Relaxed structures: Cmc21 MoP2(010) on Fm-3m TiC(100)

3 cells of MoP2(010) on 5 of TiC(100), with [100] along [011]; the film is strained by +2.2% and −3.1% in the plane and +0.4% along its normal. The learned potential PET-MAD placed the film on the substrate, for up to three pairs of terminations. DFT then relaxed up to 6 Å on each side of the interface, with the rest of the substrate held and the rest of the film rigid, and the same atoms of each slab alone.

The interface (30 C, 18 Mo, 36 P and 30 Ti atoms), relaxed in r2SCAN+rVV10:
114
Lattice="3.0589 0 0 0 15.2945 0 0 0 43.2" pbc="T T F"
C 3.058 0 7.475
C 3.058 3.059 7.475
C 3.058 6.118 7.475
C 3.058 9.177 7.475
C 3.058 12.236 7.475
Ti 1.528 1.53 7.576
Ti 1.528 4.589 7.576
Ti 1.528 7.648 7.576
Ti 1.528 10.707 7.576
Ti 1.528 13.766 7.576
C 1.528 1.529 9.649
C 1.528 4.588 9.649
C 1.528 7.647 9.649
C 1.528 10.706 9.649
C 1.528 13.764 9.649
Ti 3.058 0.002 9.665
Ti 3.058 3.061 9.665
Ti 3.058 6.12 9.665
Ti 3.058 9.178 9.665
Ti 3.058 12.237 9.665
C 3.059 -0.001 11.802
Ti 1.528 1.532 11.809
C 3.059 3.058 11.802
Ti 1.528 4.591 11.809
C 3.059 6.117 11.802
Ti 1.528 7.649 11.809
C 3.059 9.176 11.802
Ti 1.528 10.708 11.809
C 3.059 12.235 11.802
Ti 1.528 13.767 11.809
Ti 3.058 3.059 13.937
Ti 3.059 6.112 13.945
C 1.529 1.527 13.958
C 1.529 4.587 13.972
C 1.529 7.642 13.965
Ti 3.059 9.181 13.954
C 1.529 10.71 13.999
Ti 0 12.231 13.974
C 1.529 13.749 13.992
Ti 3.059 15.279 13.956
Ti 1.53 1.537 16.044
C 0 3.068 16.124
Ti 1.529 4.575 16.083
C 0 6.104 16.146
Ti 1.529 7.628 16.054
C 0 9.163 16.119
Ti 1.53 10.681 16.122
Ti 1.53 13.758 16.132
C 0 15.288 16.117
C 0 12.212 16.25
Ti 0 0.094 18.133
Ti 0 9.072 18.148
C 1.53 1.542 18.235
Ti 0 2.999 18.184
Ti 0 6.152 18.185
C 1.53 7.601 18.301
Ti 0 12.236 18.325
C 1.53 13.809 18.345
C 1.53 4.594 18.385
C 1.53 10.624 18.512
P 1.531 4.277 20.126
P 1.531 9.694 20.104
P 1.531 14.219 20.094
Mo 0.002 8.034 21.144
Mo 0.002 2.837 21.34
P 1.531 0.885 21.432
P 1.531 6.085 21.426
Mo 0.002 13.04 21.51
P 1.531 11.205 21.577
P 1.532 8.577 23.002
P 1.531 3.516 23.093
P 1.532 13.737 23.221
Mo 0.002 0.365 23.318
Mo 0.002 5.467 23.291
Mo 0.002 10.516 23.366
P 1.532 1.908 24.534
P 1.532 7.004 24.503
P 1.532 12.066 24.584
P 0.003 4.452 25.652
P 0.003 9.55 25.652
P 0.003 14.648 25.652
Mo 1.531 2.91 26.839
Mo 1.531 8.008 26.839
Mo 1.531 13.107 26.839
P 3.059 0.973 27.098
P 3.059 6.071 27.098
P 3.059 11.169 27.098
P 0.001 3.522 28.687
P 0.001 8.62 28.687
P 0.001 13.718 28.687
Mo 1.53 0.356 28.945
Mo 1.53 5.455 28.945
Mo 1.53 10.553 28.945
P 0.003 1.903 30.131
P 0.003 7.001 30.131
P 0.003 12.099 30.131
P 1.527 4.426 31.242
P 1.527 9.524 31.242
P 1.527 14.622 31.242
Mo 3.058 2.901 32.438
Mo 3.058 7.999 32.438
Mo 3.058 13.098 32.438
P 1.53 0.948 32.667
P 1.53 6.046 32.667
P 1.53 11.145 32.667
Mo 0 0.361 34.421
P 1.53 3.506 34.369
Mo 0 5.459 34.421
P 1.53 8.604 34.369
Mo 0 10.557 34.421
P 1.53 13.702 34.369
P 1.53 1.806 35.763
P 1.53 6.904 35.763
P 1.53 12.002 35.763

The strained slab of Cmc21 MoP2(010) alone (18 Mo and 36 P atoms), relaxed in r2SCAN+rVV10:
54
Lattice="3.0589 0 0 0 15.2945 0 0 0 28.8" pbc="T T F"
P 1.53 4.301 6.575
P 1.53 9.4 6.575
P 1.53 14.498 6.575
Mo 0.001 2.859 7.828
Mo 0.001 7.957 7.828
Mo 0.001 13.055 7.828
P 1.53 0.893 7.993
P 1.53 5.991 7.993
P 1.53 11.089 7.993
P 1.53 3.426 9.62
P 1.53 8.525 9.62
P 1.53 13.623 9.62
Mo 0.001 0.276 9.838
Mo 0.001 5.374 9.838
Mo 0.001 10.472 9.838
P 1.53 1.816 11.054
P 1.53 6.915 11.054
P 1.53 12.013 11.054
P 0.003 4.378 12.159
P 0.003 9.476 12.159
P 0.003 14.574 12.159
Mo 1.53 2.836 13.347
Mo 1.53 7.934 13.347
Mo 1.53 13.032 13.347
P 3.058 0.898 13.605
P 3.058 5.997 13.605
P 3.058 11.095 13.605
P 0 3.447 15.195
P 0 8.546 15.195
P 0 13.644 15.195
Mo 1.529 0.282 15.452
Mo 1.529 5.38 15.452
Mo 1.529 10.479 15.452
P 0.003 1.828 16.639
P 0.003 6.926 16.639
P 0.003 12.025 16.639
P 1.527 4.352 17.749
P 1.527 9.45 17.749
P 1.527 14.548 17.749
Mo 3.058 2.827 18.945
Mo 3.058 7.925 18.945
Mo 3.058 13.023 18.945
P 1.53 0.874 19.174
P 1.53 5.972 19.174
P 1.53 11.07 19.174
Mo 3.058 0.287 20.928
P 1.529 3.432 20.876
Mo 3.058 5.385 20.928
P 1.529 8.53 20.876
Mo 3.058 10.483 20.928
P 1.529 13.628 20.876
P 1.529 1.732 22.271
P 1.529 6.83 22.271
P 1.529 11.928 22.271
